Relaxed crystal structures

AgGaTeSe (Cc), relaxed in r2SCAN:
{"group": "Cc", "cell": {"a": 8.75, "b": 8.758, "c": 7.155, "beta": 126.1}, "sites": [["Ag", "4a", 0.993, 0.1354, 0], ["Ga", "4a", 0.0147, 0.3848, 0.4989], ["Te", "4a", 0.1442, 0.1354, 0.7496], ["Se", "4a", 0.1186, 0.3906, 0.2487]]}
